Relaxed point defects in AlIn2GaAs4 (I-4)

Each is one defect in a periodic cell, named by the atoms that it adds and removes. Nearby atoms may have rearranged, and its site needn't be the most stable one. Unless it was free, the lattice is the bulk crystal's, which may come from another functional.

One As vacancy (Al6As23Ga6In12, charge +3), relaxed in r2SCAN:
47
Lattice="2.9481 -8.8443 -5.8579 2.9481 8.8443 -5.8579 8.8443 -2.9481 5.8579" pbc="T T T"
In 5.92 -2.939 -8.763
Ga 8.803 -0.002 -8.774
As 7.531 -4.47 -7.294
As 4.281 -1.488 -7.317
As 10.159 -1.438 -7.319
As 7.501 1.485 -7.344
As 4.287 4.418 -7.341
In 5.848 -5.92 -5.865
Al 8.871 -2.944 -5.904
In 5.913 0.008 -5.915
Al 2.951 -8.817 -5.833
Al 2.973 -2.938 -5.832
As 7.413 4.33 -4.453
As 7.336 -7.49 -4.365
As 4.44 -4.272 -4.397
As 10.277 -4.261 -4.37
As 7.333 -1.665 -4.444
As 13.247 -1.621 -4.396
As 4.389 1.58 -4.447
As 10.334 1.681 -4.405
As 4.42 7.519 -4.404
Ga 5.62 3.277 -3.29
In 9.152 -0.283 -3.24
In 2.946 -5.893 -2.961
In 8.859 -5.922 -2.893
Ga 5.924 -3.001 -2.921
Ga 11.823 -2.96 -2.917
In 2.892 0.03 -2.92
In 8.822 5.923 -2.88
As 7.223 -4.448 -1.463
As 4.595 -1.448 -1.542
As 1.3 1.48 -1.459
As 10.511 4.457 -1.507
As 10.482 -7.347 -1.435
As 10.475 -1.525 -1.418
In 2.927 -2.901 -0.061
In 8.863 -8.834 -0.014
Al 5.877 -5.918 -0.039
In 8.823 -3.009 0.003
Al 11.801 0.019 -0.047
Al 5.602 -0.333 0.322
In 9.163 3.22 0.295
As 10.33 -4.573 1.464
As 7.42 -1.344 1.486
As 10.342 1.268 1.488
Ga 8.89 -5.897 2.94
Ga 8.821 0.027 2.981

One As vacancy (Al6As23Ga6In12, charge -3), relaxed in r2SCAN:
47
Lattice="2.9481 -8.8443 -5.8579 2.9481 8.8443 -5.8579 8.8443 -2.9481 5.8579" pbc="T T T"
In 5.97 -3.049 -8.775
Ga 8.839 0.002 -8.772
As 4.284 -1.494 -7.37
As 7.63 -4.536 -7.305
As 10.178 -1.51 -7.343
As 7.52 1.49 -7.311
As 4.301 4.464 -7.308
In 5.879 -0.036 -5.864
In 5.872 -5.832 -5.834
Al 8.834 -2.96 -5.821
As 10.389 -4.345 -4.499
As 10.388 1.635 -4.466
As 7.33 -7.467 -4.364
As 4.403 -4.189 -4.368
As 13.292 -1.64 -4.42
As 7.453 -1.514 -4.354
As 4.42 1.594 -4.424
As 4.447 7.477 -4.402
As 7.329 4.093 -4.266
Ga 11.746 -2.951 -2.98
In 2.945 -5.88 -2.929
In 8.849 -5.826 -2.949
Ga 5.927 -2.821 -2.927
In 2.969 -0.016 -2.936
In 8.626 0.509 -2.771
Ga 6.034 2.187 -2.517
As 10.415 -1.353 -1.601
As 10.493 -7.361 -1.5
As 7.22 -4.354 -1.466
As 4.682 -1.332 -1.389
As 1.316 1.438 -1.435
As 10.342 4.301 -1.414
Al 6.036 0.552 -0.179
In 8.464 2.364 -0.2
In 8.866 -8.86 -0.052
Al 11.774 -5.859 -0.016
Al 5.922 -5.847 0.019
In 8.852 -2.809 -0.044
Al 11.797 -0.03 -0.02
Al 11.76 5.8 -0.028
In 3.088 -2.99 0.055
As 10.288 -4.515 1.425
As 7.306 -1.187 1.367
As 10.349 1.3 1.454
In 5.926 -2.987 2.843
Ga 8.825 -5.849 2.92
Ga 8.877 -0.038 2.897

One As vacancy (Al6As23Ga6In12, charge +1), relaxed in r2SCAN:
47
Lattice="2.9481 -8.8443 -5.8579 2.9481 8.8443 -5.8579 8.8443 -2.9481 5.8579" pbc="T T T"
In 5.844 -2.946 -8.837
Ga 8.83 -0.009 -8.767
As 7.513 -4.393 -7.271
As 4.279 -1.455 -7.316
As 10.173 -1.46 -7.311
As 7.528 1.49 -7.332
As 4.27 4.424 -7.345
In 5.868 -5.933 -5.871
In 5.967 -0.03 -5.858
Al 2.987 -2.942 -5.844
Al 8.886 -2.902 -5.794
In 11.776 0.009 -5.829
As 10.375 -4.423 -4.562
As 7.369 -7.492 -4.358
As 4.472 -4.261 -4.395
As 13.271 -1.62 -4.407
As 4.447 1.602 -4.41
As 10.311 1.646 -4.371
As 7.434 4.338 -4.45
As 4.426 7.515 -4.399
As 7.478 -1.494 -4.26
Ga 5.697 3.269 -3.189
Ga 11.787 -3.01 -3.029
Ga 5.98 -2.94 -2.951
In 2.958 -5.883 -2.942
In 8.914 -5.875 -2.926
In 2.934 0.035 -2.92
In 8.873 5.893 -2.859
In 8.782 0.323 -2.621
As 7.263 -4.423 -1.473
As 4.605 -1.462 -1.514
As 10.461 -1.47 -1.523
As 10.482 -7.365 -1.426
As 1.295 1.44 -1.448
As 10.438 4.347 -1.443
In 8.704 2.565 -0.37
Al 5.939 -5.909 -0.024
In 8.901 -2.958 -0.032
In 2.924 -2.921 -0.047
Al 11.796 -0.027 -0.023
Al 11.752 5.853 0.013
Al 5.692 -0.281 0.281
As 10.291 1.289 1.414
As 10.36 -4.56 1.46
As 7.442 -1.363 1.503
Ga 8.859 -5.857 2.905
Ga 8.87 0.032 2.964

One As vacancy (Al6As23Ga6In12, charge -1), loosely relaxed in r2SCAN:
47
Lattice="2.9481 -8.8443 -5.8579 2.9481 8.8443 -5.8579 8.8443 -2.9481 5.8579" pbc="T T T"
In 5.934 -2.985 -8.802
In 5.883 2.958 -8.764
As 4.33 -1.482 -7.315
As 10.18 -1.476 -7.343
As 7.531 1.488 -7.315
As 4.263 4.424 -7.292
As 7.541 -4.4 -7.22
In 5.804 -5.818 -5.846
Al 8.88 -2.9 -5.769
In 5.962 -0.025 -5.806
Al 2.993 2.878 -5.817
Al 8.835 2.962 -5.8
In 5.938 5.757 -5.731
As 10.41 -4.433 -4.573
As 7.305 -7.459 -4.43
As 4.374 -4.203 -4.366
As 13.302 -1.633 -4.425
As 10.372 1.631 -4.411
As 4.445 7.503 -4.415
As 4.467 1.567 -4.325
As 7.509 -1.46 -4.197
As 7.307 4.043 -4.179
In 8.842 -5.867 -2.978
Ga 11.823 -3.04 -3.03
In 2.91 -0.055 -2.965
Ga 5.893 -8.838 -2.929
Ga 5.919 -2.884 -2.931
In 8.927 0.383 -2.561
Ga 5.782 2.411 -2.329
As 10.483 4.494 -1.557
As 10.463 -7.357 -1.498
As 7.198 -4.417 -1.473
As 10.522 -1.503 -1.505
As 1.312 1.494 -1.521
As 4.519 -1.512 -1.441
In 8.887 2.637 -0.432
Al 5.747 0.32 -0.322
In 8.8 -2.869 -0.056
In 8.86 -8.859 -0.027
Al 11.779 -5.871 -0.034
Al 0.03 -0.003 -0.041
As 7.275 -1.126 1.247
As 10.275 -4.542 1.381
As 10.342 1.317 1.418
In 5.877 -2.905 2.77
Ga 8.81 0.015 2.844
Ga 8.874 -5.853 2.9

One As vacancy (Al6As23Ga6In12, charge +2, atomic moments summing to 0.4 μB), relaxed in r2SCAN:
47
Lattice="2.9481 -8.8443 -5.8579 2.9481 8.8443 -5.8579 8.8443 -2.9481 5.8579" pbc="T T T"
In 5.884 -2.938 -8.796
Ga 8.822 -0.008 -8.778
As 7.52 -4.429 -7.276
As 4.277 -1.472 -7.319
As 10.163 -1.457 -7.322
As 7.519 1.486 -7.345
As 4.273 4.422 -7.343
In 5.86 -5.931 -5.864
In 5.943 -0.016 -5.89
Al 14.719 -2.959 -5.834
Al 2.981 -2.948 -5.843
Al 8.877 -2.918 -5.843
In 11.776 -0.005 -5.841
As 10.321 -4.333 -4.451
As 7.418 4.332 -4.456
As 7.361 -7.494 -4.367
As 4.454 -4.271 -4.397
As 7.404 -1.58 -4.354
As 13.257 -1.621 -4.401
As 4.426 1.587 -4.427
As 10.322 1.671 -4.395
As 4.423 7.514 -4.404
Ga 5.663 3.268 -3.229
Ga 11.807 -2.984 -2.977
In 2.949 -5.888 -2.95
In 8.881 -5.902 -2.903
Ga 5.948 -2.968 -2.945
In 2.918 0.029 -2.921
In 8.912 0.055 -2.885
In 8.841 5.917 -2.895
As 7.242 -4.43 -1.471
As 4.6 -1.458 -1.527
As 10.477 -1.505 -1.468
As 1.298 1.455 -1.452
As 10.483 4.42 -1.501
As 10.47 -7.365 -1.422
In 2.926 -2.912 -0.054
Al 5.907 -5.906 -0.038
In 8.871 -2.987 -0.014
Al 11.806 -0.015 -0.032
In 8.942 2.915 -0.015
Al 5.675 -0.286 0.274
As 10.352 -4.572 1.459
As 7.437 -1.352 1.486
As 10.331 1.261 1.467
Ga 8.876 -5.881 2.911
Ga 8.837 0.022 2.982

One As vacancy (Al6As23Ga6In12, charge -2, atomic moments summing to 0.5 μB), loosely relaxed in r2SCAN:
47
Lattice="2.9481 -8.8443 -5.8579 2.9481 8.8443 -5.8579 8.8443 -2.9481 5.8579" pbc="T T T"
In 5.941 -3 -8.806
In 5.894 2.951 -8.769
As 7.581 -4.454 -7.27
As 4.315 -1.479 -7.334
As 10.192 -1.483 -7.347
As 7.535 1.487 -7.304
As 4.289 4.431 -7.29
In 5.842 -5.825 -5.849
Al 8.868 -2.93 -5.8
In 5.93 -0.031 -5.822
Al 2.983 2.906 -5.816
Al 8.86 2.967 -5.795
In 5.978 5.776 -5.743
As 10.401 -4.355 -4.505
As 7.332 -7.467 -4.418
As 4.378 -4.215 -4.377
As 13.306 -1.637 -4.419
As 10.363 1.607 -4.398
As 4.455 7.5 -4.417
As 7.473 -1.525 -4.293
As 4.468 1.579 -4.335
As 7.33 4.054 -4.189
In 8.851 -5.846 -2.972
Ga 11.79 -2.978 -2.982
In 2.933 -0.052 -2.958
Ga 5.9 -8.836 -2.925
Ga 5.916 -2.889 -2.943
In 8.726 0.374 -2.637
Ga 5.848 2.3 -2.297
As 10.473 -7.361 -1.502
As 7.207 -4.404 -1.466
As 10.495 -1.425 -1.525
As 1.321 1.486 -1.507
As 10.443 4.439 -1.507
As 4.572 -1.477 -1.428
In 8.659 2.619 -0.38
Al 5.842 0.374 -0.311
In 8.835 -2.85 -0.068
In 8.865 -8.853 -0.021
Al 11.779 -5.868 -0.034
As 7.304 -1.128 1.258
As 10.278 -4.543 1.397
As 10.328 1.354 1.4
In 5.913 -2.918 2.785
Ga 8.847 0.022 2.842
Ga 8.853 -5.863 2.916
Al 8.863 -2.97 5.811

One As vacancy (Al6As23Ga6In12, charge -4, atomic moments summing to 0.5 μB), relaxed in r2SCAN:
47
Lattice="2.9481 -8.8443 -5.8579 2.9481 8.8443 -5.8579 8.8443 -2.9481 5.8579" pbc="T T T"
In 5.941 -3.027 -8.792
In 5.886 2.954 -8.775
As 4.28 -1.486 -7.355
As 7.61 -4.481 -7.331
As 10.183 -1.497 -7.343
As 7.526 1.485 -7.306
As 4.285 4.447 -7.298
In 5.92 -5.841 -5.851
Al 8.819 -2.945 -5.83
In 5.863 -0.015 -5.839
Al 2.946 2.909 -5.842
As 10.377 -4.31 -4.484
As 7.397 -7.519 -4.44
As 4.399 -4.23 -4.385
As 13.288 -1.638 -4.42
As 7.424 -1.541 -4.367
As 4.46 1.646 -4.374
As 10.304 1.586 -4.38
As 4.447 7.499 -4.406
As 7.332 4.137 -4.272
In 8.844 -5.843 -2.984
Ga 11.744 -2.946 -2.957
In 2.988 -0.01 -2.958
Ga 5.919 -8.819 -2.94
Ga 5.905 -2.856 -2.941
Ga 11.757 2.971 -2.931
In 8.5 0.387 -2.626
Ga 6.136 2.296 -2.426
As 10.443 -1.382 -1.562
As 10.476 -7.369 -1.5
As 7.216 -4.389 -1.471
As 1.34 1.461 -1.458
As 4.664 -1.365 -1.412
As 10.382 4.329 -1.406
Al 6.155 0.469 -0.301
In 8.394 2.465 -0.285
In 8.833 -8.833 -0.014
Al 5.917 -5.856 0.048
Al 11.775 -5.877 -0.024
In 3.077 -2.98 0.035
In 8.861 -2.848 -0.045
Al 11.787 5.834 -0.042
As 10.294 -4.548 1.432
As 7.324 -1.216 1.365
As 10.306 1.35 1.411
In 5.95 -2.98 2.857
Ga 8.884 -0.02 2.876

One Ga vacancy (Al6As24Ga5In12, charge -3), loosely relaxed in r2SCAN:
47
Lattice="2.9481 -8.8443 -5.8579 2.9481 8.8443 -5.8579 8.8443 -2.9481 5.8579" pbc="T T T"
In 5.893 2.948 -8.769
In 5.963 -2.994 -8.693
As 4.266 -1.466 -7.318
As 10.161 -1.501 -7.341
As 7.526 1.477 -7.306
As 4.271 4.419 -7.29
In 5.975 -5.804 -5.928
Al 8.738 -2.977 -5.912
In 11.754 -0.009 -5.867
Al 2.959 8.823 -5.866
In 5.801 0.09 -5.789
Al 3.002 2.871 -5.788
Al 8.797 3.033 -5.812
In 5.993 5.839 -5.811
As 7.375 -7.528 -4.432
As 4.418 -4.275 -4.399
As 10.304 -4.272 -4.446
As 7.362 -1.587 -4.408
As 13.265 -1.63 -4.408
As 10.296 1.625 -4.394
As 4.427 7.498 -4.403
As 7.225 4.107 -4.283
As 4.569 1.803 -4.245
In 8.84 -5.896 -2.963
In 3.018 0.086 -3.014
In 8.774 5.801 -3.024
Ga 5.896 -8.836 -2.939
Ga 11.765 -2.97 -2.948
Ga 5.891 -2.907 -2.935
Ga 11.783 2.936 -2.91
In 8.765 0.054 -2.838
As 7.075 1.59 -1.58
As 4.721 4.306 -1.602
As 10.459 -7.374 -1.465
As 7.222 -4.42 -1.48
As 10.478 -1.465 -1.476
As 4.567 -1.447 -1.461
As 10.44 4.41 -1.457
As 1.35 1.469 -1.446
In 8.782 2.837 -0.051
Al 11.784 -5.888 0.006
In 8.85 -2.942 -0.01
Al 5.994 0.036 -0.045
As 10.319 -4.567 1.476
As 7.368 -1.344 1.482
As 10.339 1.327 1.474
Ga 8.87 -0.015 2.934

One Ga vacancy (Al6As24Ga5In12, charge -2, atomic moments summing to 0.6 μB), relaxed in r2SCAN:
47
Lattice="2.9481 -8.8443 -5.8579 2.9481 8.8443 -5.8579 8.8443 -2.9481 5.8579" pbc="T T T"
Ga 8.829 -0.006 -8.771
In 5.894 2.953 -8.762
In 5.979 -3.021 -8.733
As 7.664 -4.543 -7.385
As 4.288 -1.484 -7.334
As 10.163 -1.516 -7.337
As 7.522 1.477 -7.292
As 4.26 4.419 -7.285
In 5.946 -5.827 -5.904
Al 8.774 -2.969 -5.878
In 11.76 -0.013 -5.873
In 5.78 0.098 -5.805
Al 2.998 2.859 -5.812
In 5.998 5.82 -5.816
As 7.348 -7.532 -4.404
As 4.411 -4.265 -4.393
As 10.321 -4.26 -4.425
As 7.337 -1.578 -4.426
As 13.272 -1.629 -4.407
As 10.294 1.638 -4.412
As 4.443 7.481 -4.405
As 4.546 1.792 -4.253
As 7.243 4.108 -4.278
In 8.845 -5.897 -2.961
In 3.003 0.082 -3.04
In 8.777 5.809 -3.042
Ga 11.786 -2.958 -2.943
Ga 5.892 -2.902 -2.935
In 8.766 0.064 -2.915
Ga 11.782 2.935 -2.914
As 10.466 -7.377 -1.467
As 7.224 -4.418 -1.494
As 10.456 -1.45 -1.493
As 4.546 -1.444 -1.474
As 1.349 1.464 -1.457
As 7.129 1.558 -1.479
As 10.453 4.426 -1.467
Al 11.787 -5.884 -0.003
Al 5.846 -5.794 0.032
In 8.846 -2.94 -0.024
Al 0.019 -0.019 -0.004
Al 5.92 0.018 -0.014
In 8.824 2.903 -0.022
As 10.306 -4.572 1.466
As 7.376 -1.332 1.469
As 10.354 1.313 1.462
Ga 8.868 -0.007 2.927

One Al vacancy (Al5As24Ga6In12, charge -3), relaxed in r2SCAN:
47
Lattice="2.9481 -8.8443 -5.8579 2.9481 8.8443 -5.8579 8.8443 -2.9481 5.8579" pbc="T T T"
In 5.997 -2.876 -8.864
Ga 8.824 -0.133 -8.823
In 5.796 2.876 -8.841
As 4.262 -1.482 -7.353
As 7.536 1.455 -7.371
As 7.529 -4.419 -7.315
As 10.222 -1.487 -7.298
As 4.284 4.437 -7.321
In 5.832 -5.954 -5.968
Al 8.883 -2.96 -5.856
Al 2.95 -2.943 -5.856
In 5.893 -0.001 -5.898
Al 8.823 2.917 -5.871
Al 2.95 2.988 -5.852
In 11.862 -0.074 -5.761
In 5.841 5.945 -5.763
As 13.377 -1.781 -4.506
As 4.332 7.663 -4.524
As 7.338 -7.532 -4.403
As 4.412 -4.308 -4.403
As 10.344 -4.283 -4.386
As 7.367 -1.638 -4.408
As 4.421 1.616 -4.41
As 10.316 1.609 -4.423
As 7.386 4.267 -4.412
Ga 11.825 -2.844 -2.962
In 8.853 -5.926 -2.946
Ga 5.866 -2.956 -2.931
In 8.836 0.009 -2.93
In 2.872 0.076 -2.875
Ga 5.901 2.955 -2.94
Ga 11.691 2.978 -2.869
In 8.915 5.803 -2.857
As 10.476 -7.389 -1.457
As 7.213 -4.438 -1.468
As 4.543 -1.478 -1.466
As 10.442 -1.465 -1.429
As 1.174 1.362 -1.356
As 7.205 1.47 -1.449
As 10.632 4.55 -1.342
In 8.915 3.021 -0.11
In 8.823 -2.953 0.036
Al 5.881 -0.017 0.017
As 10.319 1.377 1.446
As 10.309 -4.595 1.484
As 7.361 -1.311 1.498
Ga 8.953 -0.021 2.966

One Al vacancy (Al5As24Ga6In12, charge -2, atomic moments summing to 0.6 μB), loosely relaxed in r2SCAN:
47
Lattice="2.9481 -8.8443 -5.8579 2.9481 8.8443 -5.8579 8.8443 -2.9481 5.8579" pbc="T T T"
In 5.94 -2.891 -8.85
Ga 8.82 -0.06 -8.828
In 5.842 2.886 -8.84
As 7.518 -4.423 -7.337
As 4.259 -1.487 -7.327
As 10.191 -1.501 -7.317
As 7.525 1.461 -7.333
As 4.271 4.425 -7.338
In 5.824 -5.958 -5.974
Al 8.856 -2.967 -5.858
In 5.881 -0.007 -5.875
Al 2.951 2.976 -5.856
Al 2.942 -2.948 -5.844
In 11.857 -0.07 -5.817
In 5.846 5.95 -5.836
As 13.397 -1.789 -4.495
As 4.31 7.658 -4.497
As 7.354 -7.519 -4.416
As 4.421 -4.304 -4.41
As 10.333 -4.29 -4.395
As 7.361 -1.636 -4.401
As 4.41 1.615 -4.397
As 10.324 1.61 -4.402
As 7.383 4.288 -4.401
Ga 11.832 -2.89 -2.966
Ga 5.902 2.95 -2.951
In 8.85 -5.921 -2.947
Ga 5.869 -2.964 -2.938
In 8.832 0.003 -2.931
In 2.863 0.082 -2.864
Ga 11.709 3.008 -2.878
In 8.935 5.81 -2.855
As 10.477 -7.388 -1.457
As 7.226 -4.428 -1.469
As 4.558 -1.462 -1.475
As 10.462 -1.464 -1.458
As 7.22 1.482 -1.449
As 1.147 1.318 -1.305
As 10.655 4.566 -1.295
In 8.915 3.015 -0.092
Al 5.891 -5.91 -0.019
In 8.842 -2.948 0.016
Al 5.896 -0.013 0.01
As 10.313 -4.575 1.48
As 7.375 -1.32 1.49
As 10.311 1.344 1.454
Ga 8.938 -0.047 2.977

One In vacancy (Al6As24Ga6In11, charge -3), relaxed in r2SCAN:
47
Lattice="2.9481 -8.8443 -5.8579 2.9481 8.8443 -5.8579 8.8443 -2.9481 5.8579" pbc="T T T"
Al 5.908 0.002 -11.69
In 5.805 -2.848 -8.656
Ga 8.794 0.097 -8.702
In 6.003 2.868 -8.692
As 7.534 -4.398 -7.336
As 10.146 -1.486 -7.308
As 4.276 4.4 -7.328
As 4.425 -1.278 -7.091
As 7.38 1.294 -7.122
In 5.895 -5.867 -5.875
Al 3.014 -2.892 -5.922
Al 8.799 2.886 -5.939
Al 8.788 -2.915 -5.772
In 11.793 -0.025 -5.838
Al 2.997 2.918 -5.781
As 7.194 -1.496 -4.609
As 4.595 1.487 -4.624
As 7.369 -7.53 -4.413
As 4.402 -4.274 -4.386
As 10.342 -4.267 -4.397
As 13.276 -1.636 -4.355
As 10.29 1.613 -4.403
As 7.368 4.253 -4.425
As 4.427 7.523 -4.359
In 3.047 0.086 -3.056
Ga 6.001 -2.91 -3.027
In 8.755 -0.113 -3.039
Ga 5.779 2.906 -3.023
In 8.85 -5.892 -2.945
In 8.817 5.891 -2.938
Ga 11.85 -3.033 -2.821
As 10.47 -7.373 -1.451
As 7.215 -4.428 -1.467
As 4.587 -1.48 -1.516
As 10.481 -1.432 -1.483
As 1.342 1.448 -1.486
As 7.206 1.47 -1.528
As 10.476 4.421 -1.469
In 2.944 -2.928 -0.018
In 8.875 -2.948 -0.039
Al 5.896 0.004 -0.039
In 8.82 2.922 -0.02
As 10.339 -4.578 1.449
As 7.372 -1.327 1.443
As 10.335 1.356 1.478
Ga 8.854 -5.915 2.911
Ga 8.853 0.008 2.926

One In vacancy (Al6As24Ga6In11, charge -2, atomic moments summing to 0.5 μB), relaxed in r2SCAN:
47
Lattice="2.9481 -8.8443 -5.8579 2.9481 8.8443 -5.8579 8.8443 -2.9481 5.8579" pbc="T T T"
Al 5.911 0.002 -11.693
In 5.797 -2.842 -8.677
Ga 8.789 0.107 -8.717
In 5.992 2.851 -8.683
As 7.507 -4.409 -7.362
As 10.166 -1.467 -7.335
As 4.282 4.401 -7.329
As 4.427 -1.286 -7.082
As 7.381 1.275 -7.103
Al 8.791 2.897 -5.951
In 5.892 -5.871 -5.873
Al 2.997 -2.895 -5.935
Al 8.82 -2.933 -5.874
In 5.881 5.911 -5.856
In 11.799 -0.021 -5.84
Al 2.998 2.917 -5.817
As 4.582 1.483 -4.596
As 7.297 -1.57 -4.5
As 7.366 -7.528 -4.418
As 4.378 -4.289 -4.392
As 10.319 -4.253 -4.392
As 13.275 -1.638 -4.355
As 10.309 1.637 -4.417
As 7.373 4.256 -4.423
As 4.423 7.528 -4.356
In 8.842 -5.899 -2.95
Ga 5.915 -2.926 -2.998
In 8.795 -0.031 -2.999
In 3.023 0.079 -3.039
Ga 5.799 2.912 -3.027
In 8.833 5.888 -2.945
Ga 11.862 -3.04 -2.845
As 10.465 -7.376 -1.46
As 7.221 -4.416 -1.478
As 4.561 -1.471 -1.494
As 10.488 -1.456 -1.492
As 1.337 1.457 -1.481
As 7.198 1.489 -1.508
As 10.478 4.422 -1.464
In 8.872 -2.947 -0.032
Al 5.897 0.001 -0.031
In 8.828 2.933 -0.018
As 10.336 -4.581 1.448
As 7.376 -1.326 1.443
As 10.34 1.348 1.474
Ga 8.858 -5.905 2.913
Ga 8.855 0.007 2.921

One interstitial As atom (Al6As25Ga6In12, charge +1), relaxed in r2SCAN:
49
Lattice="2.9481 -8.8443 -5.8579 2.9481 8.8443 -5.8579 8.8443 -2.9481 5.8579" pbc="T T T"
In 5.957 -2.979 -8.774
In 5.891 2.957 -8.775
Ga 8.773 -0.055 -8.718
As 7.535 -4.464 -7.304
As 4.324 -1.526 -7.302
As 10.158 -1.487 -7.31
As 7.498 1.479 -7.299
As 4.265 4.435 -7.33
Al 2.962 -8.814 -5.852
In 5.82 -5.872 -5.873
Al 8.826 -2.951 -5.865
In 11.797 -0.032 -5.853
Al 2.972 2.935 -5.881
Al 2.955 -2.938 -5.835
In 5.891 -0.004 -5.838
Al 8.807 2.951 -5.834
As 7.23 -7.525 -4.376
As 4.403 -4.255 -4.378
As 10.317 -4.194 -4.365
As 7.367 -1.635 -4.406
As 13.274 -1.633 -4.384
As 4.403 1.611 -4.426
As 10.347 1.648 -4.433
As 7.337 4.301 -4.424
As 4.411 7.522 -4.411
In 8.976 -0.088 -3.031
Ga 5.868 2.966 -3.007
In 8.806 5.9 -2.95
Ga 11.901 -2.971 -2.86
Ga 5.867 -2.912 -2.943
In 2.91 0.045 -2.935
In 8.751 -5.899 -2.661
As 7.259 1.442 -1.663
As 10.499 -1.516 -1.463
As 4.545 -1.437 -1.495
As 1.275 1.506 -1.489
As 10.52 4.485 -1.531
As 10.483 -7.389 -1.415
As 7.133 -4.342 -1.39
In 2.939 -2.917 -0.031
In 8.849 -2.935 0.023
Al 5.91 -0.061 0.004
In 9.121 2.913 -0.049
As 6.529 2.412 0.57
As 10.326 -4.558 1.449
As 7.363 -1.337 1.464
As 10.387 1.272 1.481
Ga 8.872 -5.891 2.903
Ga 8.802 0.034 2.889

One interstitial As atom (Al6As25Ga6In12, charge +3), loosely relaxed in r2SCAN:
49
Lattice="2.9481 -8.8443 -5.8579 2.9481 8.8443 -5.8579 8.8443 -2.9481 5.8579" pbc="T T T"
Al 5.901 0.003 -11.676
In 5.847 -2.978 -8.798
Ga 8.805 -0.039 -8.783
In 5.853 2.938 -8.744
As 7.553 -4.483 -7.33
As 4.284 -1.478 -7.306
As 10.171 -1.462 -7.325
As 7.551 1.502 -7.345
As 4.274 4.425 -7.28
Al 8.902 -2.972 -5.857
In 5.958 -0.028 -5.904
In 11.771 0.008 -5.83
Al 2.947 2.969 -5.819
In 5.69 -5.718 -5.694
As 7.388 -1.66 -4.45
As 7.512 4.418 -4.518
As 7.372 -7.495 -4.442
As 10.357 -4.231 -4.372
As 13.274 -1.6 -4.402
As 4.495 1.611 -4.389
As 10.3 1.638 -4.372
As 4.393 7.501 -4.361
As 4.301 -4.132 -4.264
In 2.814 -0.095 -3.056
Ga 6.065 3.115 -3.144
In 8.895 -5.86 -2.957
In 8.9 -0.102 -3.003
Ga 5.952 -2.894 -2.926
Ga 11.847 -2.928 -2.915
Ga 11.757 2.91 -2.872
In 8.885 5.899 -2.834
As 10.439 -7.384 -1.459
As 7.237 -4.415 -1.511
As 7.258 1.447 -1.461
As 10.513 -1.478 -1.439
As 4.618 -1.398 -1.44
As 1.37 1.486 -1.417
As 4.639 1.524 -1.393
As 10.491 4.406 -1.42
In 8.85 -2.96 -0.055
Al 5.956 -5.894 -0.041
Al 11.752 -5.877 -0.031
In 2.906 -2.88 -0.011
In 8.863 2.997 0.075
Al 6.054 -0.142 0.177
As 10.214 -4.652 1.413
As 10.293 1.296 1.474
As 7.494 -1.415 1.577
Ga 8.875 0.024 2.993

One interstitial As atom (Al6As25Ga6In12, charge -1), loosely relaxed in r2SCAN:
49
Lattice="2.9481 -8.8443 -5.8579 2.9481 8.8443 -5.8579 8.8443 -2.9481 5.8579" pbc="T T T"
In 5.896 -2.83 -8.776
In 5.851 2.949 -8.785
As 7.447 -4.355 -7.306
As 4.246 -1.414 -7.298
As 7.471 1.462 -7.324
As 4.217 4.376 -7.286
As 10.018 -1.496 -7.244
In 5.786 -5.812 -5.858
In 5.833 5.897 -5.855
Al 2.929 -2.873 -5.811
Al 8.736 -2.937 -5.767
In 5.855 0.028 -5.816
Al 8.799 2.889 -5.835
As 7.276 -7.454 -4.481
As 13.271 -1.611 -4.465
As 10.289 -4.258 -4.391
As 4.358 -4.222 -4.359
As 4.347 1.633 -4.369
As 10.264 1.561 -4.379
As 7.262 4.202 -4.44
As 4.415 7.574 -4.416
As 7.282 -1.618 -4.317
In 8.821 -5.94 -2.968
Ga 11.828 -2.927 -2.998
Ga 5.889 -8.81 -2.941
Ga 5.84 -2.952 -2.858
In 2.929 0.012 -2.877
Ga 11.735 2.869 -2.906
Ga 5.795 2.988 -2.905
In 8.769 -0.014 -2.83
In 8.655 5.651 -2.799
As 7.154 -4.529 -1.488
As 10.505 -1.528 -1.523
As 1.276 1.488 -1.485
As 7.099 1.527 -1.461
As 10.486 -7.28 -1.412
As 4.546 -1.478 -1.396
As 10.449 4.34 -1.427
In 8.816 -8.841 -0.068
In 8.922 -3.221 -0.109
Al 11.692 -0.017 0.039
In 8.788 2.903 0.036
Al 5.897 -0.047 0.081
As 8.223 -0.903 0.576
As 10.346 1.415 1.547
As 10.315 -4.624 1.565
As 6.469 -0.888 2.387
Ga 8.813 0 2.923
Al 8.827 -2.946 5.817

One interstitial As atom (Al6As25Ga6In12, charge -3), relaxed in r2SCAN:
49
Lattice="2.9481 -8.8443 -5.8579 2.9481 8.8443 -5.8579 8.8443 -2.9481 5.8579" pbc="T T T"
In 5.542 -2.693 -9.017
Ga 8.761 -0.122 -8.563
As 7.158 -4.113 -7.709
As 4.318 4.459 -7.27
As 10.101 -1.648 -7.178
As 4.264 -1.388 -7.177
As 7.479 1.442 -7.164
In 6.015 -5.793 -5.915
Al 8.781 -3.402 -5.907
Al 2.943 -2.956 -5.821
Al 2.988 3.007 -5.778
Al 8.859 2.953 -5.782
In 5.94 -0.048 -5.64
As 7.455 -1.876 -4.469
As 10.45 1.608 -4.468
As 4.459 -4.248 -4.358
As 4.368 7.605 -4.409
As 13.317 -1.585 -4.335
As 4.417 1.65 -4.3
As 7.353 4.254 -4.319
As 7.166 -7.674 -4.195
As 10.55 -4.203 -4.244
In 9.144 -0.306 -3.212
In 8.847 -5.898 -3.037
In 3.017 -5.882 -2.874
In 2.928 0.013 -2.872
Ga 11.801 2.967 -2.894
Ga 5.904 -2.897 -2.849
Ga 11.871 -2.868 -2.77
Ga 5.848 2.954 -2.726
As 7.473 1.073 -1.966
As 10.493 -7.364 -1.49
As 1.317 1.538 -1.453
As 10.429 4.439 -1.464
As 7.225 -4.433 -1.435
As 4.603 -1.381 -1.384
As 10.56 -1.444 -1.362
In 8.646 2.79 -0.243
As 5.883 2.884 -0.213
In 8.905 -8.912 -0.075
Al 5.953 0.32 -0.063
Al 11.78 -11.731 -0.02
In 8.81 -2.882 0.012
In 2.978 -2.891 0.086
As 10.201 1.362 1.332
As 7.32 -1.204 1.423
As 10.302 -4.545 1.478
In 5.886 -2.874 2.907
Ga 8.87 0.028 2.895
